Relaxed structures: R-3 ZnTiO3(0001) on F-43m GaSb(111)A

3 cells of ZnTiO3(0001) on 4 of GaSb(111)A, with [1-100] along [10-1]; the film is strained by −1.6% and −1.6% in the plane and +1.5% along its normal. The learned potential PET-MAD placed the film on the substrate, for up to three pairs of terminations. DFT then relaxed up to 6 Å on each side of the interface, with the rest of the substrate held and the rest of the film rigid, and the same atoms of each slab alone.

The interface (28 Ga, 72 O, 28 Sb, 24 Ti and 24 Zn atoms), relaxed in r2SCAN+rVV10:
176
Lattice="8.6404 0 0 -4.3202 7.4828 0 0 0 56" pbc="T T F"
Ga 6.496 1.234 7.06
Sb -2.151 6.231 8.176
Sb -0.083 2.436 8.443
Sb 4.427 2.434 8.437
Sb 2.173 6.338 8.443
Ga 2.172 3.735 9.017
Ga -2.151 3.876 9.364
Ga -4.188 7.411 9.365
Ga -0.111 7.408 9.362
Sb 2.162 3.74 11.831
Sb -2.159 3.747 12.004
Sb -4.312 7.479 12.003
Sb -0.005 7.479 12.002
Ga 2.16 1.247 12.838
Ga 6.48 1.247 12.838
Ga 0 4.989 12.838
Ga 4.32 4.989 12.838
Sb 2.16 1.247 15.483
Sb 6.48 1.247 15.483
Sb 0 4.989 15.483
Sb 4.32 4.989 15.483
Ga 0 2.494 16.365
Ga 4.32 2.494 16.365
Ga -2.16 6.236 16.365
Ga 2.16 6.236 16.365
Sb 0 2.494 19.011
Sb 4.32 2.494 19.011
Sb -2.16 6.236 19.011
Sb 2.16 6.236 19.011
Ga 0 0 19.893
Ga 4.32 0 19.893
Ga -2.16 3.741 19.893
Ga 2.16 3.741 19.893
Sb 0 0 22.538
Sb 4.32 0 22.538
Sb -2.16 3.741 22.538
Sb 2.16 3.741 22.538
Ga 2.16 1.247 23.42
Ga 6.48 1.247 23.42
Ga 0 4.989 23.42
Ga 4.32 4.989 23.42
Sb 2.098 1.225 26.056
Sb 6.535 1.221 26.062
Sb -0.031 5.005 26.092
Sb 4.291 5.046 26.057
Ga 4.314 2.492 26.663
Ga -0.001 2.535 27.043
Ga -2.181 6.233 27.048
Ga 2.114 6.228 27.044
Sb 4.319 2.478 29.315
Sb 0.039 2.31 29.698
Sb -2.423 6.328 29.702
Sb 2.292 6.361 29.699
Ga 6.488 3.713 30.288
Ga 2.19 3.78 30.288
Ga -0.089 7.469 30.292
Zn 8.607 0.013 31.368
Zn -0.022 4.99 31.692
Zn 4.3 2.494 32.08
O 4.28 0.582 32.261
O 5.962 3.441 32.261
O 2.653 3.467 32.263
O 1.51 0.811 32.508
O 7.15 0.927 32.502
O 4.229 5.755 32.507
O -0.047 3.253 32.561
O 1.496 5.837 32.561
O -1.513 5.883 32.558
Ti 5.821 0.043 33.346
Ti 1.412 2.403 33.35
Ti 5.659 5.044 33.345
Ti -1.403 2.526 33.74
Ti 2.806 5.03 33.743
Ti -1.469 7.42 33.74
O 5.771 1.601 34.561
O 2.784 1.668 34.566
O 4.339 4.224 34.567
O 0.041 1.805 34.692
O 1.549 4.015 34.695
O -1.653 4.12 34.694
O -2.813 6.528 34.692
O 2.705 6.641 34.693
O 0.039 6.839 34.694
Zn 8.619 0.003 35.547
Zn -0.022 4.991 35.475
Zn 4.299 2.497 35.562
Zn 1.418 2.518 36.254
Zn 5.757 4.979 36.252
Zn 1.398 7.474 36.252
O 1.349 0.698 37.109
O 7.329 0.841 37.109
O 4.215 0.959 37.11
O 5.67 3.192 37.109
O 3.009 3.335 37.109
O -0.105 3.454 37.11
O 1.349 5.687 37.109
O -1.311 5.83 37.109
O 4.215 5.948 37.11
Ti 2.858 0.001 37.947
Ti 7.178 2.496 37.947
Ti 2.858 4.99 37.947
Ti 8.618 0.002 38.497
Ti 4.298 2.496 38.497
Ti -0.022 4.99 38.497
O 2.941 1.538 39.333
O -0.174 1.656 39.334
O 5.806 1.8 39.334
O -1.38 4.032 39.333
O 4.146 4.15 39.334
O 1.486 4.295 39.334
O 2.941 6.526 39.333
O -0.174 6.644 39.334
O -2.834 6.789 39.334
Zn 5.737 0.002 40.211
Zn 1.417 2.496 40.211
Zn 5.737 4.99 40.211
Zn 2.858 0.002 40.91
Zn 7.178 2.496 40.91
Zn 2.858 4.99 40.91
O 7.11 0.698 41.785
O 4.449 0.841 41.786
O 1.335 0.959 41.787
O 2.79 3.192 41.785
O 0.129 3.335 41.786
O 5.655 3.454 41.787
O -1.531 5.687 41.785
O 4.449 5.83 41.786
O 1.335 5.948 41.787
Ti 8.618 0.001 42.623
Ti 4.298 2.496 42.623
Ti -0.023 4.99 42.623
Ti 5.738 0.002 43.174
Ti 1.418 2.496 43.174
Ti 5.738 4.99 43.174
O 0.061 1.538 44.01
O 5.586 1.656 44.011
O 2.926 1.8 44.011
O 4.381 4.032 44.01
O 1.266 4.15 44.011
O -1.394 4.295 44.011
O 0.06 6.526 44.01
O -3.054 6.644 44.011
O 2.926 6.789 44.011
Zn 2.857 0.001 44.896
Zn 7.178 2.496 44.896
Zn 2.857 4.99 44.896
Zn 8.62 0 45.567
Zn 4.299 2.494 45.567
Zn -0.021 4.989 45.567
O 4.242 0.71 46.466
O 1.555 0.841 46.464
O 7.103 0.942 46.466
O -0.078 3.204 46.466
O 5.875 3.335 46.464
O 2.783 3.436 46.466
O 4.242 5.698 46.466
O 1.555 5.83 46.464
O -1.537 5.93 46.466
Ti 1.419 2.493 47.349
Ti 5.739 4.988 47.349
Ti 1.419 7.482 47.349
Ti 7.179 2.493 47.827
Ti 2.859 4.987 47.827
Ti -1.461 7.482 47.827
O 5.861 1.531 48.68
O 2.681 1.622 48.682
O 0.033 1.833 48.679
O 1.541 4.025 48.68
O -1.639 4.117 48.682
O 4.353 4.327 48.679
O -2.78 6.519 48.68
O 2.681 6.611 48.682
O 0.033 6.822 48.679
Zn 4.297 2.492 48.949
Zn -0.023 4.986 48.949
Zn 4.297 7.481 48.949

The strained slab of R-3 ZnTiO3(0001) alone (72 O, 24 Ti and 24 Zn atoms), relaxed in r2SCAN+rVV10:
120
Lattice="8.6404 0 0 -4.3202 7.4828 0 0 0 30.24" pbc="T T F"
Zn 4.292 2.493 6.724
Zn -0.028 4.988 6.724
Zn 4.292 7.482 6.724
O 4.239 0.661 6.999
O 1.586 0.869 7
O 7.052 0.961 6.999
O -0.081 3.155 6.999
O 5.906 3.364 7
O 2.732 3.456 6.999
O 4.239 5.649 6.999
O -1.588 5.95 6.999
O 1.586 5.858 7
Ti 1.412 2.493 7.85
Ti 5.733 4.987 7.85
Ti 1.412 7.482 7.85
Ti 7.173 2.493 8.326
Ti 2.853 4.987 8.326
Ti -1.468 7.482 8.326
O 5.808 1.549 9.21
O 2.717 1.653 9.21
O 0.032 1.783 9.21
O 1.488 4.043 9.21
O -1.603 4.147 9.21
O 4.353 4.278 9.21
O -2.832 6.537 9.21
O 2.717 6.642 9.21
O 0.032 6.772 9.21
Zn 4.293 2.493 10.118
Zn -0.027 4.987 10.118
Zn 4.293 7.481 10.118
Zn 1.413 2.493 10.786
Zn 5.733 4.987 10.786
Zn 1.413 7.481 10.786
O 1.345 0.695 11.67
O 7.324 0.838 11.67
O 4.21 0.956 11.671
O 5.665 3.189 11.67
O 3.004 3.332 11.67
O -0.11 3.45 11.671
O 1.345 5.683 11.67
O -1.316 5.826 11.67
O 4.21 5.944 11.671
Ti 7.173 2.492 12.508
Ti 2.853 4.987 12.508
Ti -1.467 7.481 12.508
Ti 4.293 2.492 13.058
Ti -0.027 4.987 13.058
Ti 4.293 7.481 13.058
O 2.936 1.534 13.894
O -0.179 1.652 13.895
O 5.801 1.797 13.895
O -1.384 4.028 13.894
O 4.141 4.147 13.895
O 1.481 4.291 13.895
O 2.936 6.523 13.894
O -0.179 6.641 13.895
O -2.839 6.785 13.895
Zn 1.412 2.493 14.772
Zn 5.733 4.987 14.772
Zn 1.412 7.481 14.772
Zn 7.173 2.493 15.471
Zn 2.853 4.987 15.471
Zn -1.467 7.481 15.471
O 7.105 0.695 16.346
O 4.444 0.838 16.347
O 1.33 0.956 16.348
O 2.785 3.189 16.346
O 0.124 3.332 16.347
O 5.651 3.45 16.348
O -1.535 5.683 16.346
O 4.444 5.826 16.347
O 1.33 5.944 16.348
Ti 4.293 2.492 17.184
Ti -0.027 4.987 17.184
Ti 4.293 7.481 17.184
Ti 1.413 2.492 17.735
Ti 5.734 4.987 17.735
Ti 1.413 7.481 17.735
O 0.056 1.534 18.571
O 5.581 1.652 18.572
O 2.921 1.797 18.572
O 4.376 4.028 18.571
O 1.261 4.147 18.572
O -1.399 4.291 18.572
O 0.056 6.523 18.571
O -3.059 6.641 18.572
O 2.921 6.785 18.572
Zn 7.173 2.492 19.457
Zn 2.853 4.986 19.457
Zn -1.467 7.481 19.457
Zn 4.295 2.491 20.128
Zn -0.025 4.985 20.128
Zn 4.295 7.479 20.128
O 4.237 0.706 21.027
O 1.55 0.838 21.025
O 7.099 0.938 21.027
O -0.083 3.2 21.027
O 5.87 3.332 21.025
O 2.778 3.433 21.027
O 4.237 5.695 21.027
O 1.55 5.826 21.025
O -1.542 5.927 21.027
Ti 1.414 2.49 21.91
Ti 5.735 4.984 21.91
Ti 1.414 7.479 21.91
Ti 7.175 2.49 22.388
Ti 2.854 4.984 22.388
Ti -1.466 7.478 22.388
O 5.856 1.527 23.241
O 2.676 1.619 23.243
O 0.028 1.83 23.24
O 1.536 4.021 23.241
O -1.644 4.113 23.243
O 4.348 4.324 23.24
O -2.784 6.516 23.241
O 2.676 6.607 23.243
O 0.028 6.818 23.24
Zn 4.293 2.489 23.51
Zn -0.028 4.983 23.51
Zn 4.293 7.477 23.51

The interface (28 Ga, 72 O, 28 Sb, 24 Ti and 24 Zn atoms), relaxed in r2SCAN+rVV10:
176
Lattice="8.6404 0 0 -4.3202 7.4828 0 0 0 56" pbc="T T F"
Sb 4.328 2.41 6.721
Sb -2.087 6.268 6.726
Sb 2.109 6.266 6.731
Ga 2.681 4.026 7.949
Ga 5.975 4.029 7.949
Ga 0.008 7.478 7.923
Ga 4.331 6.895 7.951
Sb 0.008 0.006 10.543
Sb -2.148 3.733 10.544
Sb 2.162 3.735 10.545
Sb 0.007 7.478 10.571
Ga 2.177 1.242 11.438
Ga 6.477 1.24 11.438
Ga 0.006 4.994 11.437
Ga 4.328 4.988 11.453
Sb 2.16 1.247 14.095
Sb 6.48 1.247 14.095
Sb 0 4.989 14.095
Sb 4.32 4.989 14.095
Ga 0 2.494 14.977
Ga 4.32 2.494 14.977
Ga -2.16 6.236 14.977
Ga 2.16 6.236 14.977
Sb 0 2.494 17.623
Sb 4.32 2.494 17.623
Sb -2.16 6.236 17.623
Sb 2.16 6.236 17.623
Ga 0 0 18.505
Ga 4.32 0 18.505
Ga -2.16 3.741 18.505
Ga 2.16 3.741 18.505
Sb 0 0 21.15
Sb 4.32 0 21.15
Sb -2.16 3.741 21.15
Sb 2.16 3.741 21.15
Ga 2.16 1.247 22.032
Ga 6.48 1.247 22.032
Ga 0 4.989 22.032
Ga 4.32 4.989 22.032
Sb 2.16 1.247 24.678
Sb 6.48 1.247 24.678
Sb 0 4.989 24.678
Sb 4.32 4.989 24.678
Ga 4.323 2.49 25.493
Ga 2.164 6.236 25.52
Ga -2.165 6.234 25.573
Ga -0.005 2.508 25.664
Sb 4.528 2.362 28.081
Sb -2.092 6.178 28.227
Sb 2.137 6.244 28.165
Sb -0.083 2.71 28.425
Ga 0.045 0.09 28.561
Ga 2.451 3.614 28.926
Ga 4.303 0.016 29.267
Ga 6.212 3.834 29.53
Sb 1.681 4.721 31.189
Zn 0.072 7.05 31.587
Zn 5.579 3.89 31.884
Zn 1.245 1.412 32.427
O 1.219 3.303 32.626
O 2.811 0.448 32.75
O 8.274 0.519 32.706
O 2.796 5.37 32.714
O 5.54 0.676 32.829
O 3.996 3.069 32.837
O -3.052 5.649 32.831
O -1.608 2.966 32.856
O -0.386 5.54 32.885
Ti 4.135 6.39 33.595
Ti 4.147 1.478 33.704
Ti -0.351 3.914 33.755
Ti 6.946 1.351 34.009
Ti -1.654 6.398 34.125
Ti 2.7 3.92 34.174
O -0.286 2.311 34.94
O 5.489 2.072 35.028
O 2.744 2.248 34.97
O 1.164 4.564 35.016
O 4.007 4.848 35.034
O -3.192 7.104 34.958
O 2.812 7.21 34.961
O -1.528 4.746 35.063
O -0.355 7.359 35.061
Zn 1.216 6.393 35.826
Zn 1.187 1.385 35.902
Zn 5.535 3.863 35.9
Zn 4.096 1.363 36.609
Zn -0.211 3.88 36.619
Zn 4.08 6.379 36.567
O 5.618 0.421 37.456
O 2.504 0.539 37.458
O -0.157 0.683 37.456
O 1.298 2.916 37.456
O 6.824 3.034 37.458
O 4.164 3.177 37.456
O -3.022 5.41 37.456
O 2.504 5.528 37.458
O -0.157 5.671 37.456
Ti 6.975 1.379 38.294
Ti 2.655 3.873 38.294
Ti -1.665 6.368 38.294
Ti 1.215 1.38 38.844
Ti 5.535 3.874 38.844
Ti 1.215 6.368 38.844
O -0.294 2.075 39.682
O 5.686 2.219 39.681
O 2.571 2.338 39.682
O 4.027 4.569 39.682
O 1.366 4.713 39.681
O -1.749 4.832 39.682
O -0.294 7.063 39.682
O -2.954 7.208 39.681
O 2.571 7.326 39.682
Zn 4.095 1.379 40.558
Zn -0.225 3.873 40.558
Zn 4.095 6.367 40.558
Zn 6.975 1.379 41.257
Zn 2.655 3.874 41.257
Zn -1.666 6.368 41.257
O -0.142 0.421 42.133
O 5.384 0.539 42.134
O 2.724 0.683 42.133
O 4.178 2.916 42.133
O 1.064 3.034 42.134
O -1.597 3.177 42.133
O -0.142 5.41 42.133
O 5.384 5.528 42.134
O 2.724 5.671 42.133
Ti 1.215 1.379 42.971
Ti 5.535 3.873 42.971
Ti 1.215 6.368 42.971
Ti 4.095 1.38 43.521
Ti -0.225 3.874 43.521
Ti 4.095 6.368 43.521
O 2.587 2.075 44.359
O -0.074 2.219 44.358
O 5.452 2.338 44.359
O -1.734 4.569 44.359
O 4.246 4.713 44.358
O 1.131 4.832 44.359
O 2.587 7.063 44.359
O -0.074 7.208 44.358
O -3.189 7.326 44.359
Zn 6.975 1.379 45.243
Zn 2.655 3.873 45.243
Zn -1.665 6.367 45.243
Zn 1.217 1.38 45.914
Zn 5.537 3.874 45.914
Zn 1.217 6.369 45.914
O 2.734 0.438 46.813
O 8.284 0.538 46.814
O 5.597 0.671 46.812
O -1.586 2.932 46.813
O 3.964 3.032 46.814
O 1.277 3.165 46.812
O 2.734 5.426 46.813
O -0.357 5.526 46.814
O -3.044 5.659 46.812
Ti 4.098 1.379 47.697
Ti -0.222 3.874 47.697
Ti 4.098 6.368 47.697
Ti 6.978 1.379 48.174
Ti 2.658 3.873 48.174
Ti -1.662 6.368 48.174
O 5.483 2.037 49.03
O -0.344 2.343 49.026
O 2.832 2.25 49.027
O 1.163 4.531 49.03
O -1.488 4.745 49.027
O 3.977 4.837 49.026
O -3.157 7.025 49.03
O 2.832 7.239 49.027
O -0.344 7.332 49.026
Zn 1.218 1.377 49.297
Zn 5.538 3.871 49.297
Zn 1.218 6.366 49.297
